Relaxed structures: Au on InP(110)

The contact is strained to fit the semiconductor's face, in one or more orientations, and the learned potential PET-MAD chose the terminations. DFT then relaxed each cell, with the semiconductor's middle held.

A periodic cell with two interfaces (Au36In26P22), relaxed in r2SCAN:
84
Lattice="4.1745 5.9036 0 -4.1745 5.9036 0 -0.038 0.0079 38.4404" pbc="T T T"
In -4.174 5.904 1.044
In 0 5.904 1.044
P -2.087 7.379 1.044
P 2.087 7.379 1.044
In -2.087 2.952 3.131
P 0 4.428 3.131
In -2.087 8.855 3.131
P 0 10.331 3.131
In -4.174 5.904 5.218
In 0 5.904 5.218
P -2.087 7.38 5.218
P 2.087 7.379 5.218
In -2.091 2.995 7.252
In 2.083 2.995 7.252
P -0.004 4.468 7.358
P -0.004 10.372 7.358
P -2.093 7.342 9.267
P 2.08 7.342 9.267
In -0.007 5.857 9.584
In -0.007 11.763 9.581
In -2.097 3.008 11.231
In 2.083 3.008 11.231
Au -0.007 4.644 12.016
Au -0.007 10.554 12.014
Au -0.01 1.558 12.575
Au -0.01 7.455 12.575
Au -2.099 5.88 13.744
Au 2.079 5.88 13.744
Au -2.1 2.992 14.001
Au 2.076 2.992 14.001
Au -0.012 4.494 15.243
Au -0.012 10.398 15.245
Au -0.014 1.489 15.363
Au -0.014 7.391 15.363
Au -2.101 5.922 16.729
Au 2.073 5.922 16.729
Au -2.102 2.994 16.78
Au 2.073 2.994 16.78
Au -0.015 1.484 18.19
Au -0.016 4.472 18.19
Au -0.015 7.388 18.189
Au -0.016 10.375 18.192
Au -2.103 2.993 19.601
Au 2.071 2.993 19.601
Au -2.104 5.922 19.649
Au 2.071 5.922 19.649
Au -0.017 1.486 21.014
Au -0.017 7.393 21.013
Au -0.017 4.491 21.131
Au -0.017 10.394 21.134
Au -2.103 2.987 22.376
Au 2.067 2.987 22.376
Au -2.102 5.877 22.624
Au 2.067 5.877 22.623
Au -0.018 1.537 23.801
Au -0.018 7.453 23.8
Au -0.017 4.636 24.343
Au -0.017 10.528 24.339
In -2.099 2.999 25.143
In 2.066 2.999 25.143
In -0.024 5.851 26.769
In -0.024 11.75 26.762
P -2.112 7.328 27.103
P 2.065 7.329 27.103
P -0.028 4.449 28.988
P -0.028 10.352 28.986
In -2.115 2.973 29.125
In 2.059 2.973 29.125
In -0.033 5.896 31.105
In -0.033 11.799 31.104
P -2.12 7.372 31.168
P 2.055 7.372 31.168
In 2.049 2.96 33.222
P -0.038 4.436 33.222
In 2.049 8.863 33.222
P -0.038 10.339 33.222
In -0.038 5.911 35.31
In 4.136 5.912 35.31
P -2.125 7.387 35.31
P 2.049 7.387 35.31
In 2.049 2.96 37.397
P -0.038 4.436 37.397
In 2.049 8.863 37.397
P -0.038 10.339 37.397

A periodic cell with two interfaces (Au52In37P34), relaxed in r2SCAN:
123
Lattice="4.1745 5.9036 0 -8.349 5.9036 0 -2.8785 -1.406 37.7069" pbc="T T T"
P -2.087 1.476 1.044
In -8.349 5.904 1.044
In -4.175 5.904 1.044
In 0 5.904 1.044
P -6.262 7.38 1.044
P -2.087 7.38 1.044
In -2.087 2.952 3.131
P -4.174 4.428 3.131
P 0 4.428 3.131
In -6.262 8.855 3.131
In -2.087 8.855 3.131
P -4.174 10.331 3.131
P -2.087 1.476 5.218
In -8.349 5.904 5.218
In -4.175 5.904 5.218
In 0 5.904 5.218
P -6.262 7.379 5.218
P -2.087 7.38 5.218
In -2.083 2.957 7.294
P -4.18 4.418 7.287
P 0.001 4.433 7.3
In -2.095 8.846 7.321
In -6.266 8.859 7.312
P -4.176 10.326 7.319
P -2.046 1.471 9.359
In -4.188 5.912 9.352
In 0.024 5.929 9.374
P -6.272 7.378 9.403
P -2.097 7.369 9.418
In -8.326 5.839 9.461
P -4.231 4.366 11.379
In -2.126 2.914 11.491
P 0.01 4.501 11.527
In -2.129 8.711 11.613
In -6.528 8.576 11.674
Au -4.124 10.678 11.907
Au 0.542 6.334 12.933
Au -0.528 1.283 13.043
Au -4.405 8.305 13.315
In -4.112 5.661 13.553
Au -1.749 7.569 14.108
Au -2.827 2.68 14.26
Au -6.891 5.727 14.329
Au -0.022 3.746 14.355
Au -5.638 10.7 14.388
Au -4.96 4.096 15.639
Au -2.253 5.15 15.628
Au -6.216 8.176 15.639
Au 0.546 6.199 15.78
Au -3.509 9.237 15.804
Au -0.708 1.313 15.867
Au -4.246 6.722 17.127
Au -1.515 7.615 17.093
Au -2.912 2.752 17.183
Au -0.087 3.759 17.189
Au -6.948 5.781 17.209
Au -5.652 10.676 17.208
Au -4.95 4.25 18.602
Au -2.212 5.225 18.578
Au 0.596 6.237 18.645
Au -6.317 8.224 18.603
Au -3.539 9.197 18.599
Au -0.792 1.324 18.679
Au -0.096 3.802 20.032
Au -1.485 7.688 19.971
Au -2.867 2.788 20.094
Au -7.053 5.768 20.055
Au -4.268 6.698 20.064
Au -5.669 10.664 20.057
Au -3.61 9.183 21.384
Au -4.959 4.243 21.47
Au -2.206 5.202 21.523
Au 0.621 6.261 21.517
Au -6.362 8.175 21.521
Au -0.795 1.368 21.555
Au -1.534 7.623 22.746
Au -0.108 3.795 22.929
Au -7.07 5.744 22.939
Au -5.724 10.743 22.926
Au -4.303 6.628 22.963
Au -2.855 2.851 23.138
Au -3.798 9.217 24.158
Au -5.116 4.015 24.33
Au 0.509 6.222 24.364
Au -0.725 1.534 24.45
In -6.464 8.439 24.694
Au -2.246 7.4 25.393
In -2.76 3.93 25.776
Au -4.837 6.379 25.799
P -0.875 5.691 26.278
P -9.057 6.016 26.31
In -6.895 4.646 26.403
Au 1.452 4.704 26.549
P -2.92 2.982 28.213
In -4.977 7.5 28.238
In -4.96 1.452 28.326
P -7.05 9 28.295
In -0.774 1.605 28.367
P -7.001 3.03 28.377
In -2.911 4.465 30.343
In -7.031 4.53 30.439
In 1.314 4.505 30.41
P -0.807 5.928 30.43
P -9.129 5.986 30.42
P -4.951 6.01 30.36
In -4.966 1.546 32.489
In -0.791 1.546 32.489
P -7.053 3.022 32.489
P -2.878 3.022 32.489
In -4.966 7.449 32.489
P -7.053 8.925 32.489
In -7.053 4.498 34.576
In -2.878 4.498 34.576
In 1.296 4.498 34.576
P -9.14 5.973 34.576
P -4.966 5.973 34.576
P -0.791 5.973 34.576
In -4.966 1.546 36.663
In -0.791 1.546 36.663
P -7.053 3.022 36.663
P -2.878 3.022 36.663
In -4.966 7.449 36.663
P -7.053 8.925 36.663

A periodic cell with two interfaces (Au41In28P25), relaxed in r2SCAN:
94
Lattice="0 5.9036 0 -8.349 0 0 2.5262 0.1569 42.6101" pbc="T T T"
P -6.262 1.476 1.044
P -2.087 1.476 1.044
In -4.174 5.904 1.044
In 0 5.904 1.044
In -6.262 2.952 3.131
In -2.087 2.952 3.131
P -4.175 4.428 3.131
P 0 4.428 3.131
P -6.262 1.476 5.218
P -2.087 1.476 5.218
In -4.175 5.904 5.218
In 0 5.904 5.218
P -4.177 4.388 7.248
In -6.278 2.926 7.348
In -2.075 2.928 7.347
P -0.001 4.412 7.298
In -4.179 5.925 9.263
In -0.002 5.867 9.393
P -6.284 1.466 9.47
P -2.07 1.461 9.462
P -4.172 4.276 11.199
P -0.011 4.434 11.524
In -6.281 2.887 11.678
In -2.078 2.865 11.676
In -4.167 0.094 12.984
In 0.009 5.858 13.812
Au -6.039 1.56 14.138
Au -2.303 1.571 14.149
Au 0.009 3.046 14.226
Au -5.76 4.372 14.596
Au -2.565 4.389 14.592
Au -4.162 2.75 16.353
Au -1.361 0.063 16.545
Au -4.161 5.827 16.521
Au -6.95 0.063 16.564
Au -6.934 2.926 16.688
Au -1.396 2.941 16.699
Au -2.787 1.432 18.669
Au -5.54 1.451 18.685
Au 0.012 1.455 18.731
Au -5.543 4.416 18.674
Au -2.8 4.402 18.668
Au 0.006 4.458 18.669
Au -4.172 2.9 20.773
Au -1.391 2.94 20.775
Au -6.944 2.951 20.769
Au -6.943 5.908 20.815
Au -4.178 5.89 20.783
Au -1.392 5.891 20.783
Au -2.78 1.439 22.885
Au -5.584 1.493 22.946
Au -0.008 1.505 22.884
Au -5.559 4.41 22.881
Au -2.785 4.378 22.859
Au 0 4.425 22.879
Au -1.408 5.844 24.945
Au -4.183 2.91 25.004
Au -1.401 2.937 25.034
Au -4.182 5.808 24.975
Au 1.375 5.951 24.99
Au 1.385 3.093 25.077
Au -5.537 1.406 26.983
Au 0.134 4.558 27.145
Au -2.728 1.378 27.187
In 0.064 1.613 27.199
Au -3.123 4.226 27.165
P -1.655 5.496 28.523
Au -5.688 5.124 28.562
In -4.445 2.748 29.101
Au 0.987 3.114 29.407
In -1.646 0.258 31.034
In -5.884 5.925 31.135
P -3.815 1.583 31.247
P 0.483 1.646 31.152
P -1.643 4.605 33.114
In 0.423 3.083 33.243
In -3.735 3.131 33.259
P -5.843 4.549 33.266
In -5.824 0.177 35.312
P -3.72 1.626 35.317
P 0.419 1.618 35.324
In -1.651 6.027 35.27
In -3.736 3.109 37.392
In 0.439 3.109 37.392
P -5.823 4.585 37.392
P -1.648 4.585 37.392
In -5.823 0.157 39.479
In -1.648 0.157 39.479
P -3.736 1.633 39.479
P 0.439 1.633 39.479
In -3.736 3.109 41.566
In 0.439 3.109 41.566
P -5.823 4.585 41.566
P -1.648 4.585 41.566

A periodic cell with two interfaces (Au56In36P36), relaxed in r2SCAN:
128
Lattice="0 5.9036 0 -12.5235 0 0 3.9186 -0.3255 39.0423" pbc="T T T"
In -8.349 0 1.044
In -4.175 0 1.044
In 0 0 1.044
P -10.436 1.476 1.044
P -6.262 1.476 1.044
P -2.087 1.476 1.044
In -10.436 2.952 3.131
In -6.262 2.952 3.131
In -2.087 2.952 3.131
P -8.349 4.428 3.131
P -4.174 4.428 3.131
P 0 4.428 3.131
In -8.349 0 5.218
In -4.175 0 5.218
In 0 0 5.218
P -10.436 1.476 5.218
P -6.262 1.476 5.218
P -2.087 1.476 5.218
In -10.457 2.941 7.322
In -6.272 2.977 7.282
In -2.078 2.971 7.301
P -8.375 4.426 7.316
P -4.175 4.433 7.306
P 0.005 4.452 7.336
P -6.292 1.437 9.313
In -8.396 0.012 9.4
In -4.159 0.038 9.379
P -2.085 1.505 9.386
In -0.015 0.018 9.452
P -10.454 1.517 9.455
In -6.261 3.01 11.268
P -4.194 4.473 11.445
In -2.204 2.89 11.537
In -10.425 3.035 11.544
P -0.063 4.433 11.58
P -8.327 4.551 11.598
Au -7.845 -0.023 13.534
Au -2.671 1.097 13.544
Au -5.204 2.088 13.638
Au -0.264 2.601 13.615
Au -7.883 2.819 13.626
Au -4.915 5.157 13.591
Au -0.18 5.623 13.606
Au -10.305 1.366 13.665
Au -6.024 0.501 15.866
Au -3.462 2.447 15.941
Au -6.01 3.549 15.892
Au -1.018 4.089 15.941
Au -8.623 4.461 15.907
Au -3.432 5.384 15.943
Au -0.985 1.121 15.976
Au -8.603 1.484 15.993
Au 1.44 2.812 16.017
Au 1.451 5.704 15.987
Au -6.804 2.028 18.23
Au -9.384 0.114 18.338
Au -4.32 0.844 18.319
Au -1.821 2.563 18.343
Au -9.361 3.089 18.32
Au -4.307 3.806 18.299
Au -6.823 4.973 18.261
Au 0.656 4.251 18.45
Au -1.821 5.513 18.36
Au 0.64 1.291 18.465
Au -7.596 0.576 20.606
Au -7.618 3.49 20.603
Au -2.634 1.045 20.728
Au -10.116 1.695 20.717
Au -5.117 2.282 20.679
Au -2.65 3.975 20.704
Au -10.126 4.66 20.729
Au -5.126 5.233 20.685
Au -0.172 2.731 20.816
Au -0.179 5.676 20.845
Au 1.634 3.221 23.027
Au -5.922 3.721 23.03
Au -8.347 5.064 22.975
Au 1.681 0.281 23.108
Au -5.896 0.81 23.093
Au -8.383 2.05 23.107
Au -3.446 5.462 23.067
Au -3.444 2.422 23.15
Au -1.021 4.118 23.173
Au -0.916 1.214 23.261
Au 1.279 1.87 25.408
Au -6.604 2.352 25.434
Au -9.16 3.79 25.388
Au -4.275 4.021 25.391
Au 0.752 4.668 25.358
Au -6.789 5.24 25.381
Au -1.906 5.494 25.497
Au -1.762 2.662 25.597
In -4.382 -0.224 27.516
P -6.54 1.163 27.468
P -2.265 1.278 27.484
In -8.666 5.506 27.486
P 1.852 1.163 27.587
In -0.206 5.614 27.77
In -6.502 2.644 29.59
In 1.881 2.646 29.648
P -8.575 4.126 29.643
P -4.418 4.146 29.594
In -2.359 2.646 29.671
P -0.246 4.055 29.733
P -2.351 1.142 31.737
P -6.5 1.176 31.706
P 1.85 1.156 31.736
In -8.581 5.592 31.735
In -4.439 5.57 31.725
In -0.244 5.601 31.76
In -6.518 2.626 33.824
In -2.343 2.626 33.824
In 1.831 2.626 33.824
P -8.605 4.102 33.824
P -4.43 4.102 33.824
P -0.256 4.102 33.824
P -6.518 1.15 35.911
P -2.343 1.15 35.911
P 1.831 1.15 35.911
In -8.605 5.578 35.911
In -4.43 5.578 35.911
In -0.256 5.578 35.911
In -6.518 2.626 37.999
In -2.343 2.626 37.999
In 1.831 2.626 37.999
P -8.605 4.102 37.999
P -4.43 4.102 37.999
P -0.256 4.102 37.999
